Relaxed structures from a DFT study of MoO2 adsorbed on Mo(321)

They can include metastable forms and reference structures, such as a clean host or a free molecule. Learned potentials proposed many of the starting structures, and made any amorphous part.

A slab (Mo67O2), relaxed in rev-vdW-DF2 with the first 30 atoms held:
69
Lattice="9.9571 0 0 -1.9914 11.1768 0 0 0 22.5" pbc="T T F"
Mo 0 0 6
Mo 7.966 1.863 6
Mo 5.974 3.726 6
Mo 3.983 5.588 6
Mo 1.991 7.451 6
Mo 0 9.314 6
Mo 2.987 0.532 6.841
Mo 0.996 2.395 6.841
Mo 8.961 4.258 6.841
Mo 6.97 6.121 6.841
Mo 4.978 7.983 6.841
Mo 2.987 9.846 6.841
Mo 5.974 1.065 7.683
Mo 3.983 2.927 7.683
Mo 1.991 4.79 7.683
Mo 0 6.653 7.683
Mo 7.966 8.516 7.683
Mo 5.974 10.379 7.683
Mo 8.961 1.597 8.525
Mo 6.97 3.46 8.525
Mo 4.978 5.322 8.525
Mo 2.987 7.185 8.525
Mo 0.996 9.048 8.525
Mo -0.996 10.911 8.525
Mo 3.983 0.266 9.366
Mo 1.991 2.129 9.366
Mo 0 3.992 9.366
Mo 7.966 5.854 9.366
Mo 5.974 7.717 9.366
Mo 3.983 9.58 9.366
Mo 6.99 0.792 10.216
Mo 4.993 2.651 10.221
Mo 2.991 4.516 10.178
Mo 1.006 6.385 10.223
Mo -0.973 8.246 10.222
Mo 6.985 10.106 10.215
Mo 0.041 1.31 11.074
Mo 8.005 3.175 11.06
Mo 6.016 5.042 11.069
Mo 4.009 6.901 11.059
Mo 2.035 8.76 11.068
Mo 0.038 10.62 11.069
Mo 3.007 1.844 11.918
Mo 1.018 3.725 11.873
Mo -0.947 5.586 11.903
Mo 7.002 7.425 11.922
Mo 5.012 9.3 11.913
Mo 3.02 11.143 11.905
Mo 3.979 4.271 12.71
Mo 7.988 0.538 12.767
Mo 6.005 2.373 12.827
Mo 1.99 6.11 12.758
Mo 0.001 8.008 12.804
Mo 7.986 9.832 12.765
Mo 0.987 1.085 13.489
Mo 8.985 2.947 13.489
Mo 6.994 4.724 13.524
Mo 2.962 8.519 13.5
Mo 0.956 10.392 13.501
Mo 4.923 6.721 13.58
Mo 0.025 5.285 14.226
Mo 7.885 7.168 14.219
Mo 5.948 9.135 14.228
Mo 4.035 1.551 14.288
Mo 1.956 3.465 14.336
Mo 3.935 10.901 14.252
Mo 4.794 4.171 14.986
O 6.059 5.74 15.084
O 3.394 2.932 15.685

A slab (Mo67O2), relaxed in rev-vdW-DF2 with the first 30 atoms held:
69
Lattice="9.9571 0 0 -1.9914 11.1768 0 0 0 22.5" pbc="T T F"
Mo 0 0 6
Mo 7.966 1.863 6
Mo 5.974 3.726 6
Mo 3.983 5.588 6
Mo 1.991 7.451 6
Mo 0 9.314 6
Mo 2.987 0.532 6.841
Mo 0.996 2.395 6.841
Mo 8.961 4.258 6.841
Mo 6.97 6.121 6.841
Mo 4.978 7.983 6.841
Mo 2.987 9.846 6.841
Mo 5.974 1.065 7.683
Mo 3.983 2.927 7.683
Mo 1.991 4.79 7.683
Mo 0 6.653 7.683
Mo 7.966 8.516 7.683
Mo 5.974 10.379 7.683
Mo 8.961 1.597 8.525
Mo 6.97 3.46 8.525
Mo 4.978 5.322 8.525
Mo 2.987 7.185 8.525
Mo 0.996 9.048 8.525
Mo -0.996 10.911 8.525
Mo 3.983 0.266 9.366
Mo 1.991 2.129 9.366
Mo 0 3.992 9.366
Mo 7.966 5.854 9.366
Mo 5.974 7.717 9.366
Mo 3.983 9.58 9.366
Mo 6.982 0.796 10.22
Mo 5.001 2.655 10.226
Mo 3 4.512 10.191
Mo 1.016 6.389 10.209
Mo -0.981 8.249 10.202
Mo 6.985 10.118 10.207
Mo 2.027 8.749 11.05
Mo 0.033 1.327 11.084
Mo 8.009 3.169 11.083
Mo 6.023 5.027 11.072
Mo 4.019 6.881 11.075
Mo 0.031 10.621 11.065
Mo 3.012 1.853 11.917
Mo 1.023 3.729 11.876
Mo -0.941 5.569 11.896
Mo 7.009 7.467 11.884
Mo 5 9.27 11.899
Mo 3.014 11.148 11.914
Mo 7.998 0.445 12.755
Mo 6.034 2.31 12.838
Mo 3.999 4.233 12.762
Mo 1.999 6.09 12.766
Mo 0.022 7.986 12.754
Mo 7.98 9.835 12.751
Mo 0.946 1.13 13.484
Mo 7.03 4.976 13.512
Mo 4.953 6.653 13.55
Mo 2.947 8.528 13.483
Mo 0.934 10.363 13.49
Mo 8.898 2.908 13.578
Mo 0.036 5.298 14.223
Mo 7.952 7.232 14.238
Mo 5.934 8.97 14.226
Mo 3.915 10.829 14.245
Mo 3.902 1.486 14.292
Mo 1.91 3.468 14.37
O 7.027 3.214 14.567
Mo 5.033 3.694 14.947
O 3.325 3.021 15.726

A slab (Mo67O2), relaxed in rev-vdW-DF2 with the first 30 atoms held:
69
Lattice="9.9571 0 0 -1.9914 11.1768 0 0 0 22.5" pbc="T T F"
Mo 0 0 6
Mo 7.966 1.863 6
Mo 5.974 3.726 6
Mo 3.983 5.588 6
Mo 1.991 7.451 6
Mo 0 9.314 6
Mo 2.987 0.532 6.841
Mo 0.996 2.395 6.841
Mo 8.961 4.258 6.841
Mo 6.97 6.121 6.841
Mo 4.978 7.983 6.841
Mo 2.987 9.846 6.841
Mo 5.974 1.065 7.683
Mo 3.983 2.927 7.683
Mo 1.991 4.79 7.683
Mo 0 6.653 7.683
Mo 7.966 8.516 7.683
Mo 5.974 10.379 7.683
Mo 8.961 1.597 8.525
Mo 6.97 3.46 8.525
Mo 4.978 5.322 8.525
Mo 2.987 7.185 8.525
Mo 0.996 9.048 8.525
Mo -0.996 10.911 8.525
Mo 3.983 0.266 9.366
Mo 1.991 2.129 9.366
Mo 0 3.992 9.366
Mo 7.966 5.854 9.366
Mo 5.974 7.717 9.366
Mo 3.983 9.58 9.366
Mo 6.982 0.795 10.224
Mo 4.988 2.65 10.175
Mo 3.001 4.525 10.223
Mo 1.015 6.383 10.213
Mo -0.978 8.245 10.211
Mo 6.993 10.111 10.219
Mo 0.029 1.314 11.077
Mo 8.002 3.185 11.079
Mo 6.012 5.031 11.059
Mo 4.026 6.899 11.067
Mo 2.034 8.755 11.068
Mo 0.042 10.626 11.074
Mo 3.005 1.863 11.866
Mo 1.048 3.704 11.889
Mo -0.951 5.555 11.915
Mo 7.015 7.429 11.908
Mo 5.024 9.29 11.893
Mo 3.007 11.155 11.921
Mo 5.962 2.415 12.713
Mo 3.988 4.237 12.736
Mo 7.996 0.511 12.836
Mo 1.999 6.109 12.783
Mo 0.023 7.973 12.751
Mo 7.98 9.846 12.772
Mo 1.016 1.075 13.496
Mo 8.964 2.918 13.539
Mo 4.948 6.682 13.474
Mo 2.953 8.524 13.487
Mo 0.974 10.418 13.48
Mo 6.932 4.877 13.641
Mo 2.013 3.4 14.227
Mo 0.012 5.283 14.219
Mo 7.996 7.206 14.22
Mo 5.938 9.027 14.238
Mo 3.988 1.605 14.332
Mo 4.026 10.809 14.279
Mo 6.706 2.415 15.094
O 6.647 4.186 15.527
O 5.453 1 15.692
